Relaxed structures: Fm-3m Pt(110) on P-62m NaO(10-10)

8 cells of Pt(110) on 3 of NaO(10-10), with [001] along [1-213]; the film is strained by −3.2% and −5.0% in the plane and +8.2% along its normal. The learned potential PET-MAD placed the film on the substrate, for up to three pairs of terminations. DFT then relaxed up to 6 Å on each side of the interface, with the rest of the substrate held and the rest of the film rigid, and the same atoms of each slab alone.

The interface (Na72O72Pt72), relaxed in r2SCAN+rVV10:
216
Lattice="4.4 6.1055 0 -8.8 6.1055 0 0 0 48" pbc="T T F"
Na -2.2 4.462 7.159
Na 2.2 4.462 7.159
Na -2.2 10.568 7.159
Na -0.001 2.004 7.404
O -8.051 6.067 7.359
O -5.159 6.072 7.374
O -3.651 6.067 7.359
O -0.759 6.072 7.374
O 0.749 6.067 7.359
O 3.641 6.072 7.374
Na -4.401 8.11 7.404
Na -0.001 8.11 7.404
O -2.965 3.062 8.927
O -1.442 3.068 8.922
O 1.435 3.062 8.927
O -5.842 9.173 8.922
O -2.965 9.168 8.927
O -1.442 9.173 8.922
Na -6.604 6.925 9.006
Na -2.203 6.925 9.006
Na 2.196 6.925 9.006
Na -4.401 4.878 9.088
Na -0.001 4.878 9.088
Na -4.401 10.984 9.088
Na -0.001 2.133 10.591
Na -4.401 8.239 10.591
Na -0.001 8.239 10.591
O -8.033 6.117 10.807
O -5.167 6.115 10.811
O -3.633 6.117 10.807
O -0.767 6.115 10.811
O 0.767 6.117 10.807
O 3.633 6.115 10.811
Na -2.2 4.172 10.951
Na 2.2 4.172 10.951
Na -2.2 10.277 10.951
Na -6.6 7.222 12.373
Na -2.2 7.222 12.373
Na 2.2 7.222 12.373
O -3.628 3.053 12.545
O -0.772 3.053 12.545
O 0.772 3.053 12.545
O -5.172 9.158 12.545
O -3.628 9.158 12.545
O -0.772 9.158 12.545
Na -4.4 5.189 12.721
Na 0 5.189 12.721
Na -4.4 11.295 12.721
Na 0 1.832 14.308
Na -2.2 3.872 14.308
Na 2.2 3.872 14.308
O -7.362 6.106 14.308
O -5.838 6.106 14.308
O -2.962 6.105 14.308
O -1.438 6.105 14.308
O 1.438 6.105 14.308
O 2.962 6.105 14.308
Na -4.4 7.938 14.308
Na 0 7.938 14.308
Na -2.2 9.977 14.308
Na -4.4 5.189 15.895
Na 0 5.189 15.895
Na -4.4 11.295 15.895
O -3.628 3.053 16.07
O -0.772 3.053 16.07
O 0.772 3.053 16.07
O -5.172 9.158 16.07
O -3.628 9.158 16.07
O -0.772 9.158 16.07
Na -6.6 7.222 16.242
Na -2.2 7.222 16.242
Na 2.2 7.222 16.242
Na -2.2 4.17 17.661
Na 2.2 4.17 17.661
Na -2.2 10.275 17.661
O -8.028 6.106 17.833
O -5.172 6.106 17.833
O -3.628 6.106 17.833
O -0.772 6.105 17.833
O 0.772 6.105 17.833
O 3.628 6.105 17.833
Na 0 2.137 18.008
Na -4.4 8.242 18.008
Na 0 8.242 18.008
O -2.962 3.053 19.595
O -1.438 3.053 19.595
O 1.438 3.053 19.595
Na -4.4 4.885 19.595
Na 0 4.885 19.595
Na -6.6 6.925 19.595
Na -2.2 6.924 19.595
Na 2.2 6.924 19.595
O -5.838 9.158 19.595
O -2.962 9.158 19.595
O -1.438 9.158 19.595
Na -4.4 10.991 19.595
Na 0 2.137 21.182
Na -4.4 8.242 21.182
Na 0 8.242 21.182
O -8.028 6.106 21.358
O -5.172 6.106 21.358
O -3.628 6.106 21.358
O -0.772 6.105 21.358
O 0.772 6.105 21.358
O 3.628 6.105 21.358
Na -2.2 4.17 21.53
Na 2.2 4.17 21.53
Na -2.2 10.275 21.53
Na 2.172 7.356 22.726
Na -6.565 7.225 22.842
O 0.772 3.051 23.02
Na -2.121 7.253 23.04
O -3.643 3.038 23.084
O -0.757 3.068 23.064
O -5.178 9.156 23.173
O -3.65 9.152 23.194
O -0.77 9.155 23.166
Na -4.248 5.162 23.354
Na -0.047 5.2 23.43
Na -4.499 11.327 23.382
O 1.866 6.121 24.561
Na -0.076 1.709 24.667
Na 2.065 3.845 24.694
O -5.802 6.081 24.733
O -7.306 6.185 24.676
Na -2.222 10.129 24.758
Na -4.44 7.793 24.855
O -2.804 6.185 25.048
Na 0.357 8.002 24.97
O -1.297 6.419 25.105
O 3.106 5.864 25.412
O 0.338 3.54 26.169
Na -1.783 4.492 26.234
Na -4.565 5.343 26.724
Na 1.14 5.705 26.712
O 1.513 2.887 26.818
Na -6.845 6.639 26.8
Na -2.261 7.804 26.879
Na -4.854 10.122 26.939
O -4.694 7.749 27.046
O -2.502 10.295 27
O -2.93 2.212 27.062
O -4.186 3.025 27.091
Na -0.673 1.904 27.243
Pt 1.7 3.041 28.899
Pt -2.676 10.511 28.925
Pt 1.634 7.444 28.974
Pt -4.845 7.573 28.962
Pt -0.449 9.016 29.033
Pt -0.487 4.515 29.055
Pt 3.889 5.945 29.08
Pt -2.654 5.974 29.079
Pt -4.862 5.251 30.336
Pt -7.101 6.766 30.278
Pt -0.5 2.174 30.354
Pt -2.647 3.71 30.439
Pt 1.711 5.258 30.433
Pt -2.668 8.27 30.415
Pt -4.896 9.81 30.426
Pt -0.506 6.724 30.496
Pt 1.691 2.908 31.81
Pt -4.909 7.504 31.828
Pt -0.471 9.077 31.843
Pt -2.671 10.601 31.819
Pt 3.931 5.999 31.943
Pt 1.734 7.54 31.907
Pt -0.491 4.445 31.969
Pt -2.699 6 31.982
Pt -0.477 2.173 33.407
Pt -2.704 3.696 33.429
Pt -4.902 5.231 33.389
Pt 1.713 5.214 33.393
Pt -7.08 6.756 33.392
Pt -0.482 6.776 33.422
Pt -2.688 8.309 33.388
Pt -4.897 9.787 33.385
Pt 1.71 2.938 34.907
Pt -0.49 4.465 34.907
Pt -2.69 5.991 34.907
Pt 3.91 5.991 34.907
Pt -4.89 7.517 34.907
Pt 1.71 7.517 34.907
Pt -0.49 9.044 34.907
Pt -2.691 10.57 34.907
Pt -0.489 2.175 36.412
Pt -2.689 3.701 36.412
Pt -4.889 5.228 36.412
Pt 1.711 5.228 36.412
Pt -7.089 6.754 36.412
Pt -0.489 6.754 36.412
Pt -2.689 8.281 36.412
Pt -4.889 9.807 36.412
Pt 1.713 2.939 37.937
Pt -0.487 4.465 37.937
Pt -2.687 5.991 37.937
Pt 3.913 5.991 37.937
Pt -4.887 7.518 37.937
Pt 1.713 7.518 37.937
Pt -0.487 9.044 37.937
Pt -2.687 10.57 37.937
Pt -0.484 2.178 39.477
Pt -2.684 3.704 39.477
Pt -4.884 5.23 39.477
Pt 1.716 5.23 39.477
Pt -7.084 6.757 39.477
Pt -0.484 6.757 39.477
Pt -2.684 8.283 39.477
Pt -4.884 9.809 39.477
Pt 1.719 2.939 40.85
Pt -0.481 4.466 40.85
Pt -2.681 5.992 40.85
Pt 3.919 5.992 40.85
Pt -4.881 7.519 40.85
Pt 1.719 7.519 40.85
Pt -0.481 9.045 40.85
Pt -2.681 10.571 40.85

The strained slab of Fm-3m Pt(110) alone (Pt72), relaxed in r2SCAN+rVV10:
72
Lattice="4.4 6.1055 0 -8.8 6.1055 0 0 0 25.6" pbc="T T F"
Pt 1.708 2.938 6.878
Pt -0.492 4.465 6.878
Pt -2.692 5.991 6.878
Pt 3.908 5.991 6.878
Pt -4.892 7.517 6.878
Pt 1.708 7.517 6.878
Pt -0.492 9.044 6.878
Pt -2.692 10.57 6.878
Pt -0.494 2.175 8.252
Pt -2.694 3.702 8.252
Pt -4.894 5.228 8.252
Pt 1.706 5.228 8.252
Pt -7.094 6.755 8.252
Pt -0.494 6.755 8.252
Pt -2.694 8.281 8.252
Pt -4.894 9.807 8.252
Pt 1.703 2.939 9.79
Pt -0.497 4.465 9.79
Pt -2.697 5.991 9.79
Pt 3.903 5.991 9.79
Pt -4.897 7.518 9.79
Pt 1.703 7.518 9.79
Pt -0.497 9.044 9.79
Pt -2.697 10.57 9.79
Pt -0.498 2.175 11.293
Pt -2.698 3.702 11.293
Pt -4.898 5.228 11.293
Pt 1.702 5.228 11.293
Pt -7.098 6.754 11.293
Pt -0.498 6.754 11.293
Pt -2.698 8.281 11.293
Pt -4.898 9.807 11.293
Pt 1.701 2.938 12.801
Pt -0.499 4.465 12.801
Pt -2.699 5.991 12.801
Pt 3.901 5.991 12.801
Pt -4.899 7.517 12.801
Pt 1.701 7.517 12.801
Pt -0.499 9.044 12.801
Pt -2.699 10.57 12.801
Pt -0.498 2.175 14.307
Pt -2.698 3.701 14.307
Pt -4.898 5.228 14.307
Pt 1.702 5.228 14.307
Pt -7.098 6.754 14.307
Pt -0.498 6.754 14.307
Pt -2.698 8.281 14.307
Pt -4.898 9.807 14.307
Pt 1.704 2.939 15.831
Pt -0.496 4.465 15.831
Pt -2.696 5.991 15.831
Pt 3.904 5.991 15.831
Pt -4.896 7.518 15.831
Pt 1.704 7.518 15.831
Pt -0.496 9.044 15.831
Pt -2.696 10.57 15.831
Pt -0.493 2.178 17.371
Pt -2.693 3.704 17.371
Pt -4.893 5.23 17.371
Pt 1.707 5.23 17.371
Pt -7.093 6.757 17.371
Pt -0.493 6.757 17.371
Pt -2.693 8.283 17.371
Pt -4.893 9.809 17.371
Pt 1.711 2.939 18.744
Pt -0.489 4.466 18.744
Pt -2.689 5.992 18.744
Pt 3.911 5.992 18.744
Pt -4.889 7.519 18.744
Pt 1.711 7.519 18.744
Pt -0.489 9.045 18.744
Pt -2.689 10.571 18.744
